Relaxed structures from a DFT study of the Σ15 (5-12)[11-2] symmetric tilt grain boundary in CsCl-type RuAl

They can include metastable forms and reference structures, such as a clean host or a free molecule. Learned potentials proposed many of the starting structures, and made any amorphous part.

One form of the boundary (44 Al and 44 Ru atoms), relaxed in r2SCAN:
88
Lattice="7.3069 0 0 0 6.6703 0 0 0 24.5333" pbc="T T T"
Ru 5.934 6.135 0.211
Al 2.263 2.803 0.269
Al 1.052 0.129 0.793
Ru 4.68 3.442 0.827
Al 7.08 4.104 1.342
Ru 3.442 0.761 1.407
Al 5.861 1.45 1.893
Ru 2.218 4.807 2.066
Al 4.791 5.483 2.283
Ru 1.011 2.171 2.435
Al 3.503 2.687 2.923
Ru 7.168 6.064 2.929
Al 2.134 0.349 3.714
Ru 5.767 3.593 3.801
Ru 4.695 0.587 4.226
Al 0.98 3.934 4.231
Al 6.975 1.475 4.285
Ru 3.388 4.922 4.319
Ru 0.184 5.963 5.481
Al 3.975 2.58 5.565
Ru 1.458 1.889 5.898
Al 5.166 5.24 6.058
Ru 2.544 4.551 6.474
Al 6.198 1.176 6.709
Ru 3.795 0.531 7.027
Al 0.152 3.851 7.062
Ru 5.027 3.241 7.686
Al 1.393 6.586 7.667
Al 2.601 2.536 8.179
Ru 6.266 5.841 8.208
Ru 0.173 1.906 8.706
Al 3.797 5.248 8.719
Al 5.034 1.187 9.262
Ru 1.395 4.553 9.253
Ru 2.613 0.559 9.832
Al 6.278 3.879 9.86
Al 0.161 6.552 10.338
Ru 3.824 3.211 10.36
Al 1.389 2.569 10.902
Ru 5.033 5.884 10.91
Ru 6.264 1.877 11.458
Al 2.625 5.211 11.457
Al 3.851 1.228 12.023
Ru 0.184 4.558 12.008
Ru 1.373 0.536 12.477
Al 5.044 3.867 12.536
Ru 2.627 3.228 13.094
Al 6.255 6.541 13.06
Al 0.227 2.567 13.609
Ru 3.865 5.909 13.674
Al 1.446 5.22 14.16
Ru 5.089 1.863 14.333
Al 2.516 1.187 14.55
Ru 6.295 4.499 14.702
Ru 0.139 0.606 15.195
Al 3.803 3.983 15.19
Al 5.173 6.321 15.981
Ru 1.54 3.077 16.067
Al 6.327 2.737 16.498
Ru 2.612 6.083 16.493
Ru 3.919 1.748 16.585
Al 0.331 5.195 16.552
Ru 7.123 0.707 17.748
Al 3.332 4.091 17.832
Ru 5.849 4.781 18.165
Al 2.141 1.431 18.325
Ru 4.763 2.119 18.741
Al 1.109 5.495 18.975
Al 7.155 2.819 19.328
Ru 3.512 6.139 19.294
Al 5.913 0.084 19.934
Ru 2.28 3.429 19.953
Al 4.706 4.134 20.446
Ru 1.04 0.829 20.474
Al 3.51 1.422 20.986
Ru 7.133 4.764 20.973
Ru 5.912 2.117 21.52
Al 2.273 5.483 21.529
Al 1.029 2.791 22.126
Ru 4.694 6.111 22.099
Al 7.146 0.119 22.605
Ru 3.482 3.46 22.627
Ru 2.274 0.786 23.176
Al 5.918 4.101 23.168
Al 4.682 1.459 23.723
Ru 1.043 4.793 23.725
Ru 7.123 2.112 24.275
Al 3.456 5.443 24.289

One form of the boundary (44 Al and 44 Ru atoms), relaxed in r2SCAN:
88
Lattice="7.3069 0 0 0 6.6703 0 0 0 24.5882" pbc="T T T"
Ru 1.845 2.69 0.228
Al 5.482 6.034 0.239
Ru 0.592 6.649 0.837
Al 4.243 3.303 0.863
Al 3.028 0.68 1.317
Ru 6.68 4.021 1.332
Al 1.791 4.637 1.928
Ru 5.482 1.314 1.971
Al 0.649 2.064 2.321
Ru 4.241 5.376 2.42
Al 6.668 5.91 3.049
Ru 3.044 2.567 3.077
Ru 1.749 0.069 3.55
Al 5.464 3.45 3.467
Al 4.251 0.535 4.158
Ru 0.571 3.896 4.173
Al 2.983 4.66 4.346
Ru 6.673 1.419 4.45
Al 1.813 2.014 5.599
Ru 4.263 2.669 5.599
Ru 5.328 5.244 5.599
Al 0.531 5.976 5.599
Ru 6.673 1.419 6.748
Al 2.983 4.66 6.852
Al 4.251 0.535 7.04
Ru 0.571 3.896 7.025
Ru 1.749 0.069 7.649
Al 5.464 3.45 7.732
Ru 3.044 2.567 8.122
Al 6.668 5.91 8.15
Ru 4.241 5.376 8.778
Al 0.649 2.064 8.878
Ru 5.482 1.314 9.228
Al 1.791 4.637 9.27
Al 3.028 0.68 9.882
Ru 6.68 4.021 9.866
Al 4.243 3.303 10.335
Ru 0.592 6.649 10.362
Ru 1.845 2.69 10.97
Al 5.482 6.034 10.96
Al 6.697 1.979 11.45
Ru 3.041 5.316 11.458
Ru 4.266 1.354 12.034
Al 0.61 4.692 12.042
Al 1.825 0.636 12.533
Ru 5.462 3.98 12.522
Ru 6.715 0.021 13.131
Al 3.064 3.367 13.157
Ru 0.627 2.65 13.627
Al 4.279 5.99 13.611
Al 5.516 2.033 14.222
Ru 1.825 5.357 14.265
Al 6.658 4.606 14.615
Ru 3.066 1.294 14.714
Al 0.639 0.76 15.343
Ru 4.263 4.103 15.371
Al 1.843 3.22 15.761
Ru 5.557 6.602 15.844
Ru 6.736 2.774 16.467
Al 3.056 6.135 16.452
Al 4.324 2.01 16.64
Ru 0.634 5.252 16.744
Al 6.776 0.694 17.893
Ru 1.979 1.426 17.893
Ru 3.044 4.001 17.893
Al 5.494 4.657 17.893
Ru 0.634 5.252 19.042
Al 4.324 2.01 19.146
Ru 6.736 2.774 19.32
Al 3.056 6.135 19.334
Ru 5.557 6.602 19.943
Al 1.843 3.22 20.026
Al 0.639 0.76 20.444
Ru 4.263 4.103 20.416
Ru 3.066 1.294 21.072
Al 6.658 4.606 21.172
Ru 1.825 5.357 21.522
Al 5.516 2.033 21.564
Ru 0.627 2.65 22.16
Al 4.279 5.99 22.176
Al 3.064 3.367 22.629
Ru 6.715 0.021 22.656
Al 1.825 0.636 23.254
Ru 5.462 3.98 23.264
Al 0.61 4.692 23.744
Ru 4.266 1.354 23.752
Al 6.697 1.979 24.336
Ru 3.041 5.316 24.328

One form of the boundary (44 Al and 44 Ru atoms), relaxed in r2SCAN:
88
Lattice="7.3069 0 0 0 6.6703 0 0 0 24.4969" pbc="T T T"
Al 3.66 1.039 0.238
Ru 0.006 4.347 0.264
Ru 6.074 1.654 0.862
Al 2.428 4.969 0.86
Al 1.207 2.356 1.334
Ru 4.877 5.706 1.341
Al 7.287 6.284 1.938
Ru 3.625 2.979 1.955
Ru 2.438 0.368 2.408
Al 6.09 3.719 2.41
Al 4.831 0.946 3.077
Ru 1.228 4.224 3.151
Al 3.703 5.116 3.422
Ru 7.244 1.726 3.514
Al 2.344 2.146 4.237
Ru 6.121 5.573 4.252
Al 1.185 6.37 4.315
Ru 4.739 3.069 4.524
Ru 3.625 0.176 5.485
Al 6.074 1.09 5.556
Al 2.421 4.425 5.625
Ru 7.279 3.511 5.697
Ru 1.085 6.404 6.658
Ru 2.467 2.237 6.929
Al 4.838 3.035 6.867
Al 5.997 5.481 6.945
Ru 3.591 5.062 7.667
Al 0.049 1.781 7.76
Ru 4.882 0.889 8.03
Al 1.177 4.281 8.105
Al 2.437 0.384 8.772
Ru 6.091 3.703 8.774
Al 3.634 2.949 9.244
Ru 7.278 6.314 9.227
Ru 1.223 2.371 9.84
Al 4.861 5.691 9.848
Al 6.081 1.634 10.322
Ru 2.421 4.989 10.32
Ru 3.659 1.012 10.918
Al 0.007 4.374 10.944
Al 1.202 0.311 11.409
Ru 4.877 3.648 11.42
Al 2.451 3.024 12.022
Ru 6.083 6.358 12.011
Ru 7.301 2.323 12.512
Al 3.647 5.631 12.487
Al 4.879 1.701 13.109
Ru 1.232 5.016 13.11
Ru 2.43 0.964 13.59
Al 6.1 4.314 13.582
Al 0.02 0.386 14.186
Ru 3.682 3.691 14.203
Al 1.216 2.951 14.659
Ru 4.869 6.303 14.657
Al 2.476 5.724 15.325
Ru 6.079 2.446 15.4
Al 3.604 1.554 15.67
Ru 0.062 4.944 15.763
Ru 1.186 1.098 16.501
Al 4.963 4.524 16.485
Al 6.122 0.3 16.563
Ru 2.568 3.602 16.772
Ru 3.682 6.494 17.733
Al 1.233 5.58 17.805
Al 4.886 2.245 17.874
Ru 0.028 3.159 17.946
Ru 6.222 0.267 18.906
Al 2.469 3.635 19.115
Al 1.31 1.189 19.194
Ru 4.84 4.433 19.178
Ru 3.716 1.609 19.916
Al 7.258 4.889 20.009
Ru 2.425 5.781 20.279
Al 6.13 2.389 20.353
Ru 1.216 2.967 21.022
Al 4.87 6.286 21.02
Ru 0.029 0.356 21.475
Al 3.673 3.721 21.493
Al 2.446 0.979 22.097
Ru 6.084 4.299 22.089
Ru 4.886 1.681 22.569
Al 1.225 5.036 22.57
Al 7.3 2.296 23.192
Ru 3.648 5.658 23.166
Ru 2.43 3.023 23.668
Al 6.105 6.359 23.657
Ru 1.224 0.312 24.259
Al 4.856 3.646 24.27

One form of the boundary (90 Al and 90 Ru atoms), relaxed in r2SCAN:
180
Lattice="7.3069 6.6703 0 -7.3069 6.6703 0 0 0 25.103" pbc="T T T"
Ru -1.821 2.679 0.082
Al -5.485 6.021 0.076
Al 1.83 6.008 0.094
Ru -1.801 9.367 0.071
Ru -3.054 6.659 0.648
Al 0.57 3.323 0.707
Ru 4.256 6.656 0.705
Al 0.6 9.976 0.696
Al -0.612 0.692 1.179
Ru -4.269 4.034 1.184
Ru 3.016 4.005 1.209
Al -0.633 7.344 1.172
Al -1.824 4.675 1.731
Ru -5.449 8.021 1.699
Ru 1.807 7.947 1.777
Al -1.869 11.299 1.812
Al -3.015 8.721 2.155
Al 4.271 8.733 2.215
Ru 0.594 5.376 2.297
Ru 0.584 12.038 2.285
Al -4.305 5.997 2.841
Ru -0.644 2.627 2.895
Al 3.009 5.872 2.898
Ru -0.64 9.242 2.903
Al 1.765 10.018 3.24
Al 1.775 3.394 3.382
Ru 5.402 6.698 3.449
Ru -1.914 6.753 3.414
Al -6.491 7.394 3.798
Ru -3.024 4.056 3.906
Ru 4.203 3.87 4.087
Al 0.572 7.237 4.058
Al -0.594 4.667 4.287
Ru 3.023 7.968 4.308
Al -0.608 11.234 4.287
Ru -4.14 8.12 4.387
Al -1.963 2.374 5.57
Ru 0.572 2.617 5.57
Ru 1.657 5.295 5.57
Ru -5.633 5.541 5.57
Al 4.068 5.931 5.57
Al -3.054 6.015 5.57
Ru 6.527 6.809 5.57
Al -1.825 8.676 5.57
Ru 0.566 9.303 5.57
Al 2.804 10.048 5.57
Ru 3.023 7.968 6.831
Ru -4.14 8.12 6.753
Al -0.594 4.667 6.852
Al -0.608 11.234 6.852
Ru 4.203 3.87 7.052
Al 0.572 7.237 7.081
Ru -3.024 4.056 7.233
Al -6.491 7.394 7.342
Ru 5.402 6.698 7.69
Ru -1.914 6.753 7.725
Al 1.775 3.394 7.757
Al 1.765 10.018 7.899
Ru -0.644 2.627 8.244
Al 3.009 5.872 8.242
Ru -0.64 9.242 8.236
Al -4.305 5.997 8.298
Ru 0.594 5.376 8.842
Al 4.271 8.733 8.925
Ru 0.584 12.038 8.855
Al -3.015 8.721 8.984
Al -1.869 11.299 9.328
Al -1.824 4.675 9.409
Ru 1.807 7.947 9.362
Ru -5.449 8.021 9.44
Ru 3.016 4.005 9.931
Al -0.612 0.692 9.961
Ru -4.269 4.034 9.955
Al -0.633 7.344 9.967
Al 0.57 3.323 10.432
Ru 4.256 6.656 10.434
Al 0.6 9.976 10.443
Ru -3.054 6.659 10.491
Al 1.83 6.008 11.046
Ru -1.821 2.679 11.057
Al -5.485 6.021 11.064
Ru -1.801 9.367 11.068
Al 3.037 8.66 11.543
Ru -0.622 11.985 11.539
Ru -0.606 5.329 11.566
Al -4.233 8.665 11.603
Al -3.037 4.68 12.148
Al 4.233 4.676 12.088
Ru 0.606 8.011 12.125
Ru 0.622 1.355 12.152
Ru 1.801 3.974 12.623
Al -1.83 7.332 12.645
Al 5.485 7.32 12.627
Ru 1.821 10.662 12.634
Al -0.6 3.364 13.248
Ru 3.054 6.682 13.199
Ru -4.256 6.685 13.257
Al -0.57 10.017 13.259
Al 0.633 5.997 13.724
Ru 4.269 9.307 13.736
Al 0.612 12.648 13.73
Ru -3.016 9.336 13.76
Ru 5.449 5.32 14.251
Ru -1.807 5.393 14.328
Al 1.824 8.666 14.282
Al 1.869 2.042 14.363
Al 3.015 4.62 14.707
Ru -0.584 1.303 14.836
Al -4.271 4.608 14.766
Ru -0.594 7.964 14.849
Al 4.305 7.343 15.392
Al -3.009 7.469 15.449
Ru 0.644 10.714 15.447
Ru 0.64 4.098 15.455
Al -1.765 3.322 15.792
Al -1.775 9.946 15.933
Ru -5.402 6.642 16.001
Ru 1.914 6.587 15.965
Al 6.491 5.946 16.349
Ru 3.024 9.284 16.458
Al -0.572 6.103 16.61
Ru -4.203 9.47 16.639
Al 0.608 2.106 16.838
Al 0.594 8.674 16.838
Ru 4.14 5.221 16.938
Ru -3.023 5.373 16.86
Al -2.804 3.293 18.121
Ru -0.566 4.037 18.121
Al 1.825 4.665 18.121
Ru -6.527 6.531 18.121
Al 3.054 7.326 18.121
Al -4.068 7.41 18.121
Ru 5.633 7.8 18.121
Ru -1.657 8.046 18.121
Ru -0.572 10.723 18.121
Al 1.963 10.966 18.121
Ru 4.14 5.221 19.304
Al 0.608 2.106 19.404
Ru -3.023 5.373 19.382
Al 0.594 8.674 19.404
Al -0.572 6.103 19.632
Ru -4.203 9.47 19.604
Ru 3.024 9.284 19.785
Al 6.491 5.946 19.893
Ru -5.402 6.642 20.242
Ru 1.914 6.587 20.277
Al -1.775 9.946 20.309
Al -1.765 3.322 20.451
Ru 0.64 4.098 20.788
Al 4.305 7.343 20.85
Al -3.009 7.469 20.793
Ru 0.644 10.714 20.796
Ru -0.584 1.303 21.406
Ru -0.594 7.964 21.394
Al -4.271 4.608 21.476
Al 3.015 4.62 21.536
Al 1.869 2.042 21.879
Ru -1.807 5.393 21.914
Ru 5.449 5.32 21.992
Al 1.824 8.666 21.96
Al 0.633 5.997 22.518
Ru -3.016 9.336 22.482
Ru 4.269 9.307 22.506
Al 0.612 12.648 22.512
Al -0.6 3.364 22.994
Ru -4.256 6.685 22.986
Ru 3.054 6.682 23.043
Al -0.57 10.017 22.983
Ru 1.801 3.974 23.619
Al -1.83 7.332 23.597
Al 5.485 7.32 23.615
Ru 1.821 10.662 23.608
Ru 0.622 1.355 24.09
Al -3.037 4.68 24.095
Ru 0.606 8.011 24.118
Al 4.233 4.676 24.154
Al -4.233 8.665 24.639
Ru -0.606 5.329 24.676
Al 3.037 8.66 24.699
Ru -0.622 11.985 24.703

The cleaved cell (44 Al and 44 Ru atoms, net moment 5.5 μB), relaxed in r2SCAN:
88
Lattice="7.3069 0 0 0 6.6703 0 0 0 37.5882" pbc="T T F"
Ru 4.513 2.805 7.13
Al 0.376 6.069 7.128
Ru 5.387 5.15 7.526
Al 1.79 2.036 7.565
Ru 6.57 1.443 7.96
Al 2.936 4.67 8.099
Ru 0.535 3.983 8.476
Al 4.258 0.582 8.566
Ru 1.81 0.012 9.049
Al 5.52 3.369 9.322
Ru 3.082 2.651 9.596
Al 6.667 6.019 9.665
Al 0.612 2.008 10.193
Ru 4.233 5.342 10.222
Ru 5.485 1.311 10.748
Al 1.812 4.643 10.689
Al 3.042 0.685 11.284
Ru 6.737 4.023 11.341
Al 4.259 3.321 11.823
Ru 0.62 6.659 11.82
Ru 1.837 2.679 12.36
Al 5.488 6.017 12.397
Al 6.716 1.98 12.912
Ru 3.046 5.331 12.899
Ru 4.276 1.348 13.469
Al 0.635 4.684 13.501
Al 1.838 0.658 13.982
Ru 5.477 3.986 13.975
Ru 6.726 0.015 14.574
Al 3.062 3.355 14.571
Ru 0.635 2.654 15.081
Al 4.288 6 15.054
Al 5.52 2.029 15.662
Ru 1.837 5.354 15.708
Al 6.667 4.613 16.076
Ru 3.067 1.297 16.16
Al 0.644 0.758 16.787
Ru 4.265 4.102 16.791
Al 1.851 3.224 17.217
Ru 5.561 6.608 17.288
Ru 6.739 2.768 17.906
Al 3.073 6.134 17.899
Al 4.328 2.021 18.082
Ru 0.652 5.263 18.195
Al 6.779 0.694 19.339
Ru 1.977 1.421 19.331
Ru 3.059 4.001 19.342
Al 5.503 4.653 19.31
Ru 0.622 5.235 20.488
Al 4.323 2.002 20.587
Ru 6.732 2.771 20.769
Al 3.041 6.126 20.782
Ru 5.55 6.59 21.38
Al 1.842 3.209 21.459
Al 0.629 0.744 21.895
Ru 4.26 4.093 21.864
Ru 3.063 1.287 22.508
Al 6.65 4.602 22.624
Al 5.509 2.02 23.018
Ru 1.822 5.34 22.973
Ru 0.626 2.643 23.598
Al 4.276 5.992 23.617
Ru 6.709 0.005 24.112
Al 3.067 3.35 24.067
Al 1.83 0.631 24.679
Ru 5.452 3.98 24.721
Ru 4.26 1.34 25.218
Al 0.6 4.67 25.193
Al 6.691 1.978 25.756
Ru 3.039 5.314 25.766
Ru 1.855 2.682 26.241
Al 5.465 6.017 26.302
Ru 0.596 6.639 26.834
Al 4.228 3.295 26.914
Al 3.035 0.667 27.39
Ru 6.654 3.999 27.369
Al 1.781 4.675 27.922
Ru 5.505 1.309 27.991
Al 0.637 2.028 28.26
Ru 4.23 5.343 28.539
Al 6.68 5.907 29.02
Ru 2.956 2.64 29.117
Al 5.357 3.33 29.493
Ru 1.687 0.099 29.622
Al 4.212 0.693 30.025
Ru 0.504 3.804 30.063
Ru 6.935 1.46 30.454
Al 2.802 4.727 30.46

The cleaved cell (44 Al and 44 Ru atoms, net moment 3.2 μB), relaxed in r2SCAN:
88
Lattice="7.3069 0 0 0 6.6703 0 0 0 37.5882" pbc="T T F"
Ru 4.919 0.451 6.723
Ru 4.054 2.657 7.483
Al 7.301 5.982 7.453
Al 1.505 1.976 7.925
Ru 4.954 4.966 7.853
Ru 6.335 1.388 8.435
Al 2.483 4.565 8.473
Ru 0.062 3.88 8.829
Al 3.798 0.509 9.015
Ru 1.357 6.592 9.441
Al 5.05 3.195 9.716
Ru 2.628 2.555 10.039
Al 6.276 5.889 10.095
Ru 3.828 5.227 10.566
Al 0.241 1.917 10.688
Ru 5.098 1.193 11.142
Al 1.401 4.553 11.1
Al 2.635 0.562 11.686
Ru 6.319 3.91 11.73
Al 3.847 3.215 12.215
Ru 0.22 6.544 12.255
Ru 1.439 2.569 12.792
Al 5.078 5.895 12.774
Al 6.332 1.885 13.344
Ru 2.65 5.229 13.317
Ru 3.882 1.221 13.858
Al 0.246 4.565 13.913
Al 1.438 0.548 14.414
Ru 5.073 3.876 14.355
Al 2.651 3.213 14.935
Ru 6.323 6.57 14.971
Al 3.92 5.911 15.475
Ru 0.254 2.58 15.56
Al 5.133 1.891 16.031
Ru 1.479 5.205 16.204
Al 6.213 4.533 16.437
Ru 2.683 1.172 16.576
Al 0.188 0.646 17.071
Ru 3.828 3.954 17.068
Al 1.555 2.996 17.852
Ru 5.227 6.418 17.941
Al 4.019 1.871 18.43
Ru 6.299 2.754 18.372
Al 2.709 6.084 18.373
Ru 0.318 5.09 18.481
Ru 3.499 4.058 19.625
Al 7.012 0.766 19.709
Ru 2.218 1.465 20.038
Al 5.825 4.785 20.2
Ru 1.132 5.476 20.641
Al 4.795 2.183 20.854
Ru 7.2 2.824 21.174
Al 3.532 6.174 21.202
Ru 5.964 0.114 21.832
Al 2.295 3.438 21.811
Al 1.086 0.823 22.327
Ru 4.724 4.185 22.358
Ru 3.519 1.449 22.851
Al 7.183 4.77 22.883
Al 5.962 2.177 23.412
Ru 2.292 5.472 23.397
Ru 1.077 2.795 23.973
Al 4.725 6.153 23.995
Ru 7.17 0.141 24.501
Al 3.513 3.459 24.501
Al 2.306 0.8 25.041
Ru 5.949 4.141 25.097
Ru 4.733 1.486 25.605
Al 1.076 4.796 25.584
Ru 3.525 5.47 26.124
Al 7.159 2.141 26.154
Ru 2.29 2.807 26.664
Al 5.94 6.155 26.694
Ru 1.052 0.119 27.179
Al 4.696 3.47 27.274
Al 3.478 0.802 27.756
Ru 7.189 4.137 27.868
Al 2.349 4.849 28.223
Ru 5.931 1.497 28.387
Al 1.086 2.036 28.781
Ru 4.748 5.487 28.916
Al 7.119 6.226 29.335
Ru 3.392 2.808 29.495
Al 5.78 3.457 29.924
Ru 2.202 0.088 29.953
Ru 0.951 4.134 30.246
Al 4.518 0.823 30.332
Al 3.36 4.822 30.865
